Relaxed surfaces of Ti2ON2 (P1)

Miller indices refer to the conventional cell with roughly a = 8.2 Å, b = 8.2 Å, c = 8.2 Å, alpha = 109.5°, beta = 109.4°, gamma = 109.3°. A slab's termination, or an adsorbate's site, needn't be the most stable one. Unless it was free, the lattice is the bulk crystal's, which may come from another functional.

A (11-3) slab (64 N, 32 O and 64 Ti atoms), relaxed in r2SCAN with the first 74 atoms held:
160
Lattice="13.2911 0 0 -6.6095 11.5672 0 0 0 24.86" pbc="T T F"
N 8.293 2.875 10.316
N 4.651 8.19 10.343
N -2.225 8.757 10.325
N 10.988 2.725 10.519
N 3.184 5.913 10.511
O -3.506 11.147 10.505
N 9.506 0.066 10.61
N 1.595 8.556 10.59
N -0.404 11.153 10.588
Ti 7.719 0.969 10.82
Ti 6.651 3.846 10.813
Ti 6.337 9.183 10.771
Ti 3.25 9.627 10.792
Ti -2.308 6.711 10.86
Ti -0.301 9.202 10.886
Ti 8.032 6.643 10.984
Ti 4.711 0.846 11.102
Ti 11.212 0.865 11.087
Ti 1.436 6.548 11.094
Ti 9.703 4.029 11.246
Ti 1.631 0.712 11.345
Ti 2.958 4.021 11.292
Ti 4.942 6.446 11.263
Ti -3.843 9.242 11.282
Ti -0.61 3.608 11.351
O -0.138 1.528 11.48
N 3.051 2.004 11.494
N 1.081 4.627 11.486
N 6.14 2.089 11.632
O -0.481 7.264 11.639
O 5.049 10.454 11.616
O 4.957 4.441 11.806
N -1.896 5.014 11.779
O -5.611 10.324 11.776
N -3.723 7.405 12.041
O 7.917 4.788 12.059
O 6.51 7.521 12.057
N 8.03 0.643 12.816
N 2.863 9.494 12.801
N -0.212 9.583 12.811
N 1.665 6.724 13.041
N 4.632 0.473 13.069
N 11.047 1.04 13.05
O 9.765 3.43 13.23
N 4.359 6.575 13.244
N -3.445 9.763 13.236
N 1.576 0.838 13.316
N -0.423 3.435 13.314
N 2.877 3.916 13.336
Ti 6.317 1.466 13.497
Ti 3.231 1.91 13.518
Ti 1.09 4.819 13.545
Ti 0.023 7.695 13.539
Ti -0.32 1.484 13.611
Ti 4.354 10.56 13.585
Ti 1.403 10.493 13.71
Ti -1.918 4.696 13.827
Ti 4.583 4.715 13.812
Ti -5.192 10.398 13.82
Ti 9.429 1.525 14.007
Ti -3.67 7.871 14.018
Ti 3.074 7.879 13.972
Ti -1.686 10.296 13.988
Ti 8.294 4.562 14.071
Ti 6.052 7.458 14.077
O 6.525 5.378 14.205
N 9.713 5.854 14.219
N 7.744 8.477 14.211
O 5.03 2.737 14.342
N -0.488 5.939 14.358
O 6.181 11.114 14.364
O 7.661 2.606 14.502
O -1.671 8.291 14.532
N 4.767 8.864 14.505
N -0.257 1.76 7.415
N 2.94 1.83 7.355
N 1.276 4.597 7.392
N -2.002 4.468 7.678
N 4.494 4.83 7.669
N -5.094 10.521 7.662
N 8.136 4.718 7.772
N 6.273 7.393 7.767
N -3.739 7.669 7.795
N 9.775 1.999 7.861
O 3.144 7.346 7.94
N -2.204 10.399 7.856
Ti 1.367 2.758 8.017
Ti 9.79 5.69 8.119
Ti 6.302 5.455 8.165
Ti 7.807 8.67 8.151
Ti 0.084 0.092 8.304
Ti 3.033 0.116 8.323
Ti 4.232 2.93 8.292
Ti -0.315 5.153 8.321
Ti 11.53 2.604 8.355
Ti 8.152 2.802 8.395
Ti 2.813 5.402 8.394
Ti 4.773 8.403 8.447
Ti -2.154 8.571 8.383
O -0.046 9.121 8.593
Ti 9.573 0.202 8.68
N 7.657 0.762 8.695
Ti 1.676 8.381 8.701
N 3.086 9.802 8.698
Ti -0.674 11.349 8.691
O 6.162 3.403 9.023
O -1.587 6.631 9.014
N 6.128 9.774 8.999
N 4.743 1.161 9.138
O 0.984 6.509 9.141
O 11.58 0.536 9.182
N 2.833 3.581 9.346
O 1.314 0.992 9.385
O -0.144 3.628 9.378
N 9.474 5.631 10.092
N 6.424 5.768 10.126
N 8.089 8.355 10.108
O 1.26 8.684 14.839
N 2.93 11.236 14.81
O -0.107 11.391 14.831
N -0.226 1.827 15.54
N 2.871 1.881 15.568
N 1.342 4.494 15.589
N -2.033 4.338 15.806
N 4.439 4.901 15.769
N -4.947 10.55 15.755
N 9.767 2.075 15.942
O 3.163 7.289 15.865
N -2.254 10.37 15.954
N 8.331 4.724 16.103
Ti 6.295 5.279 16.135
Ti 9.913 5.78 16.119
N 6.189 7.208 16.145
N -3.787 7.844 16.207
Ti 7.725 8.697 16.157
Ti -0.413 5.289 16.327
Ti 7.935 2.538 16.397
Ti -1.889 8.527 16.369
Ti 4.699 8.694 16.443
Ti 6.717 11.465 16.363
Ti 4.384 2.909 16.473
Ti 3.061 0.322 16.56
Ti 11.708 2.453 16.585
Ti 2.626 5.378 16.584
Ti 9.616 0.132 16.682
Ti 1.418 2.779 16.74
Ti 1.622 8.409 16.717
Ti -0.557 11.306 16.707
O -1.575 6.665 16.946
O 6.265 3.464 16.981
N 6.158 9.743 16.972
N 7.792 0.75 17.073
O -0.138 9.311 17.111
N 3.021 9.589 17.115
N 4.775 1.031 17.218
O 11.413 0.677 17.289
O 1.261 6.583 17.295
O 1.404 0.878 17.479
O -0.264 3.57 17.501
N 2.912 3.693 17.521

A (111) slab (64 N, 32 O and 64 Ti atoms), relaxed in r2SCAN with the first 74 atoms held:
160
Lattice="13.2911 0 0 6.6144 11.5563 0 0 0 24.9003" pbc="T T F"
N 4.345 0.656 10.335
N 14.663 6.889 10.337
N 8.21 6.352 10.356
N 1.65 0.798 10.543
N 9.477 3.955 10.508
N 16.14 9.161 10.524
N 3.169 3.455 10.617
N 6.403 3.916 10.589
N 4.39 6.536 10.634
Ti 16.062 5.471 10.774
Ti 4.928 2.569 10.871
Ti 6.314 5.859 10.867
Ti 12.951 5.973 10.887
Ti 8.265 8.253 10.89
Ti 12.652 11.135 10.892
Ti 14.713 2.694 11.023
Ti 8.017 2.766 11.149
Ti 11.345 8.438 11.098
Ti 17.845 8.446 11.12
Ti 0.008 0.007 11.294
Ti 10.969 2.861 11.254
Ti 9.865 5.806 11.299
Ti 14.353 8.663 11.307
Ti 9.674 11.094 11.324
Ti 16.221 11.054 11.301
N 9.554 1.517 11.517
O 12.795 1.943 11.518
O 18.22 10.429 11.527
O 6.496 1.463 11.621
O 14.295 4.647 11.63
O 6.496 7.855 11.615
O 11.664 4.754 11.806
O 7.889 10.076 11.77
N 14.344 10.67 11.809
N 12.774 7.525 12.094
N 9.685 7.684 12.06
N 11.367 10.265 12.077
N 4.637 2.858 12.821
N 6.21 5.493 12.806
O 16.399 5.573 12.829
N 1.581 2.504 13.084
N 8.034 3.04 13.065
N 17.622 8.365 13.063
N 2.848 0.107 13.236
N 13.065 0.068 13.317
N 9.511 5.313 13.252
N 14.927 8.507 13.271
N 16.446 11.163 13.345
N 11.052 2.688 13.362
Ti 9.434 1.623 13.502
Ti 12.976 2.011 13.595
Ti 6.322 2.125 13.615
Ti 14.927 4.405 13.618
Ti 6.023 7.287 13.621
Ti 18.205 10.277 13.599
Ti 4.716 4.59 13.826
Ti 11.217 4.598 13.848
Ti 14.699 10.402 13.751
Ti 8.003 10.474 13.877
Ti 3.236 1.958 14.028
Ti 7.724 4.815 14.035
Ti 9.592 7.205 14.029
Ti 13.285 7.715 14.023
Ti 10.954 10.57 13.982
Ti 16.336 7.246 14.052
N 9.539 9.225 14.245
O 12.781 9.651 14.246
O 13.158 4.007 14.343
O 11.591 6.581 14.255
O 6.481 9.172 14.349
O 7.666 0.799 14.359
O 5.035 0.906 14.534
O 14.551 6.228 14.499
N 7.715 6.822 14.537
O 9.674 1.702 7.44
N 12.879 1.723 7.407
N 17.979 10.485 7.427
N 14.763 10.276 7.64
N 11.077 4.568 7.671
N 8.031 10.588 7.688
N 9.745 7.398 7.791
N 12.983 7.686 7.785
N 11.116 10.359 7.82
N 2.941 1.513 7.883
N 8.211 4.686 7.896
N 16.148 7.734 7.896
Ti 11.359 0.752 8.135
Ti 9.446 9.399 8.143
Ti 11.466 6.45 8.174
Ti 12.969 9.609 8.152
Ti 8.366 0.504 8.323
Ti 12.582 3.403 8.308
Ti 6.292 9.923 8.343
Ti 4.524 0.663 8.411
Ti 1.095 0.922 8.421
Ti 9.721 3.454 8.421
Ti 8.173 6.515 8.393
Ti 14.618 6.737 8.433
Ti 16.491 9.638 8.406
O 5.082 2.761 8.625
O 6.047 5.862 8.648
Ti 2.9 3.297 8.681
Ti 6.693 3.823 8.687
N 16.195 5.296 8.741
Ti 4.282 6.739 8.666
O 6.5 0.161 9.001
O 13.132 5.327 9.019
O 7.631 8.434 9.025
O 7.844 2.365 9.12
N 14.384 3.004 9.147
O 5.052 8.562 9.185
N 11.344 2.532 9.392
N 19.402 11.444 9.406
N 16.354 11.496 9.384
N 11.226 6.725 10.125
N 12.837 9.313 10.109
O 9.758 9.441 10.115
N 3.066 3.852 14.822
N 4.755 6.399 14.832
N 6.128 3.672 14.862
O 9.761 1.65 15.576
N 12.82 1.701 15.579
N 17.966 10.595 15.582
N 10.984 4.532 15.774
N 14.845 10.21 15.797
N 8.038 10.743 15.783
N 16.073 7.779 15.946
N 2.932 1.434 15.953
N 8.3 4.698 15.987
Ti 11.583 6.39 16.153
N 9.847 7.224 16.205
N 13.05 7.876 16.158
Ti 9.373 9.325 16.15
Ti 12.968 9.765 16.15
N 10.959 10.41 16.21
Ti 4.721 0.888 16.405
Ti 14.738 6.386 16.449
Ti 7.91 6.621 16.394
Ti 8.277 0.49 16.506
Ti 12.672 3.483 16.536
Ti 6.353 9.854 16.497
Ti 0.97 1.054 16.594
Ti 9.705 3.211 16.589
Ti 16.662 9.718 16.592
Ti 2.962 3.356 16.707
Ti 6.677 3.878 16.679
Ti 4.336 6.743 16.667
Ti 11.375 0.746 16.858
O 6.461 0.105 17.027
O 13.129 5.425 16.991
O 7.668 8.454 16.995
N 16.231 5.455 17.123
O 6.213 5.712 17.136
O 7.931 2.517 17.228
O 4.874 2.687 17.158
N 14.496 2.91 17.251
O 18.151 8.545 17.253
N 11.243 2.661 17.546
N 16.334 11.373 17.544
N 19.561 11.454 17.556

A (1-31) slab (64 N, 32 O and 64 Ti atoms), relaxed in r2SCAN with the first 74 atoms held:
160
Lattice="13.3153 0 0 6.6125 11.5655 0 0 0 24.8623" pbc="T T F"
N 9.326 7.76 10.318
N 6.589 1.89 10.37
O 13.023 2.403 10.381
N 14.495 4.685 10.51
N 6.62 7.886 10.524
N 14.475 11.049 10.532
N 2.738 2.074 10.611
N 8.13 10.563 10.618
N 11.406 11.016 10.58
Ti 1.129 0.956 10.812
Ti 11.278 1.428 10.778
Ti 6.653 3.876 10.819
Ti 4.688 1.422 10.852
Ti 11.009 6.738 10.881
Ti 9.929 9.623 10.906
Ti 9.687 4.097 11.011
Ti 6.373 9.734 11.044
Ti 12.949 9.806 10.995
Ti 2.92 3.959 11.11
Ti 8.231 1.282 11.261
Ti 12.768 4.262 11.29
Ti 8.006 6.589 11.289
Ti 4.975 7.025 11.315
Ti 15.939 9.931 11.256
Ti 14.605 6.621 11.358
O 16.593 5.988 11.493
N 14.545 8.588 11.509
O 17.802 9.065 11.523
O 12.674 0.189 11.649
O 4.827 3.356 11.598
N 11.47 8.545 11.682
O 10.055 0.301 11.8
N 6.234 5.58 11.788
N 12.735 6.188 11.799
O 11.174 3.082 12.067
O 8.082 3.202 12.065
N 9.743 5.783 12.07
N 4.583 1.01 12.792
N 1.523 1.08 12.815
N 9.581 9.948 12.83
N 2.693 3.913 13.039
N 6.569 9.609 13.091
O 13.003 10.122 13.102
N 7.863 0.838 13.231
N 13.303 4.039 13.245
N 14.813 6.716 13.339
N 4.774 7.17 13.301
N 7.842 7.202 13.253
N 16.033 9.793 13.332
Ti 0.02 0.029 13.54
Ti 14.424 8.675 13.533
Ti 11.258 9.147 13.499
Ti 4.376 2.892 13.602
Ti 16.612 5.776 13.627
Ti 17.983 9.141 13.573
Ti 3.055 0.25 13.732
Ti 6.316 5.959 13.716
Ti 9.603 0.113 13.831
Ti 13.056 5.887 13.765
Ti 6.135 0.415 14.011
Ti 14.688 2.743 14.01
Ti 11.658 3.178 14.036
Ti 9.306 6.085 13.977
Ti 8.211 9.001 13.982
Ti 7.972 2.775 14.079
O 9.96 2.142 14.214
N 7.913 4.741 14.23
O 11.17 5.219 14.244
O 18.123 11.075 14.319
N 4.837 4.698 14.403
O 12.654 7.908 14.37
N 12.917 1.733 14.509
N 6.102 2.341 14.52
O 10.035 8.02 14.521
N 16.387 5.99 7.404
N 14.674 8.737 7.386
N 17.883 8.833 7.373
N 9.449 0.12 7.666
N 13.164 5.792 7.687
O 6.335 6.087 7.718
N 8.097 2.975 7.82
N 11.417 3.238 7.768
N 9.466 5.89 7.778
N 6.568 0.22 7.896
N 14.538 3.261 7.9
N 7.867 8.565 7.86
Ti 16.323 7.947 8.038
Ti 9.879 1.915 8.21
Ti 7.839 4.869 8.158
Ti 11.35 5.188 8.155
Ti 4.578 5.463 8.326
Ti 13.414 7.645 8.303
Ti 17.553 10.536 8.294
Ti 6.52 2.018 8.414
Ti 12.917 2.289 8.416
Ti 14.864 5.099 8.372
Ti 9.5 7.741 8.399
Ti 6.108 8.157 8.428
Ti 14.657 10.484 8.41
O 4.434 1.49 8.645
O 9.997 9.857 8.597
N 1.285 0.8 8.729
Ti 2.631 2.204 8.664
Ti 7.925 10.409 8.706
Ti 11.686 10.843 8.667
N 11.543 0.866 9.015
O 5.962 3.99 9.026
O 11.445 7.212 8.95
N 12.834 9.414 9.126
N 6.071 10.056 9.129
O 3.412 4.156 9.191
O 4.466 6.983 9.386
O 14.81 7.018 9.373
N 16.323 9.593 9.359
N 9.572 2.245 10.138
N 11.22 4.834 10.089
N 8.169 4.945 10.103
N 3.131 1.905 14.828
O 11.126 10.766 14.829
O 8.062 10.934 14.81
N 16.279 6.097 15.531
N 17.825 8.788 15.533
N 14.8 8.736 15.563
N 9.36 0.084 15.737
N 13.226 5.75 15.801
O 6.412 6.263 15.807
N 6.665 0.228 15.913
N 7.877 8.519 15.892
N 14.51 3.338 15.965
N 11.487 3.417 16.092
Ti 7.755 4.822 16.134
Ti 11.38 5.325 16.122
Ti 10.011 1.875 16.185
N 8.203 2.807 16.154
N 9.291 5.935 16.179
Ti 4.669 5.284 16.333
Ti 13.022 1.939 16.414
Ti 6.254 2.131 16.39
Ti 13.266 7.739 16.408
Ti 9.69 7.99 16.373
Ti 5.964 8.212 16.541
Ti 17.645 10.68 16.496
Ti 2.664 2.262 16.646
Ti 15.053 5.231 16.57
Ti 14.626 10.31 16.572
Ti 16.331 7.999 16.732
Ti 7.95 10.521 16.716
Ti 11.679 10.932 16.665
O 6.015 3.994 16.947
O 11.393 7.216 16.936
N 1.355 0.927 17.06
N 11.47 0.963 17.05
O 9.817 9.812 17.091
O 4.646 1.257 17.161
O 3.27 4.159 17.243
N 12.883 9.581 17.205
N 6.214 9.977 17.239
O 4.63 6.998 17.415
O 14.743 6.943 17.501
N 16.255 9.721 17.517

A (010) slab (32 N, 16 O and 32 Ti atoms), relaxed in r2SCAN with the first 32 atoms held:
80
Lattice="8.1358 0 0 2.7193 7.7113 0 0 0 26.9658" pbc="T T F"
Ti 3.223 4.649 10.942
N 5.311 4.768 11.117
N 9.405 5.121 11.059
O 7.43 6.891 11.122
Ti 8.704 3.201 11.188
O 2.559 0.113 12.332
Ti 0.441 0.341 12.285
O 5.022 1.984 12.264
Ti 2.938 2.147 12.608
O 7.446 4.192 12.556
Ti 8.553 5.928 12.607
N 9.427 7.701 12.677
N 1.018 2.21 12.937
Ti 5.452 3.847 12.892
N 3.488 4.018 12.877
Ti 5.539 0.999 14.029
N 9.425 5.014 14.103
O 3.527 7.095 14.1
O 7.416 6.748 14.156
Ti 8.225 3.337 14.282
O 5.283 5.228 14.344
Ti 5.544 7.27 14.339
N 3.589 1.378 14.423
N 6.292 2.774 14.406
Ti 3.197 5.107 14.584
N 0.844 2.092 15.642
N 6.447 0.359 15.664
Ti 8.743 6.138 15.717
N 3.742 3.669 15.874
Ti 0.297 0.198 16.003
Ti 5.708 3.934 16.005
O 7.723 4.356 15.999
N 4.071 0.971 7.438
O 6.275 3.369 7.444
O 2.065 3.02 7.5
Ti 2.631 4.944 7.578
N 3.626 6.646 7.613
Ti 8.154 3.405 7.849
N 8.974 5.245 7.799
Ti 5.498 7.288 7.838
O 7.931 1.499 7.886
Ti 5.816 1.365 8.02
Ti 3.209 2.315 8.901
N 6.242 5.988 8.929
N 3.684 4.271 9.029
Ti 0.183 0.086 9.092
Ti 5.675 4.078 9.24
N 9.124 7.551 9.201
O 2.227 0.566 9.306
Ti 8.217 5.803 9.532
N 5.155 2.147 9.577
N 7.682 3.796 9.584
N 2.453 2.72 10.747
Ti 5.428 6.652 10.737
N 7.834 1.412 10.784
N 3.49 6.684 10.816
Ti 6.018 0.84 10.911
Ti 2.797 1.829 16.131
N 5.043 7.597 16.177
N 2.447 5.912 16.315
N 6.219 2.782 17.447
Ti 8.151 2.894 17.361
N 5.168 5.25 17.502
N 7.871 6.618 17.483
Ti 3.302 4.661 17.601
Ti 5.966 0.78 17.701
N 8.04 0.884 17.771
N 3.958 1.216 17.762
O 2.052 3.043 17.829
Ti 5.953 7.022 18.082
O 8.026 4.029 18.903
Ti 5.909 4.222 18.94
O 2.453 5.832 18.996
Ti 3.055 2.106 19.082
Ti 8.339 5.988 19.172
Ti 2.756 7.599 19.339
N 4.218 3.555 19.402
O 1.963 0.522 19.511
N 6.332 0.146 19.572
N 6.516 6.033 19.622
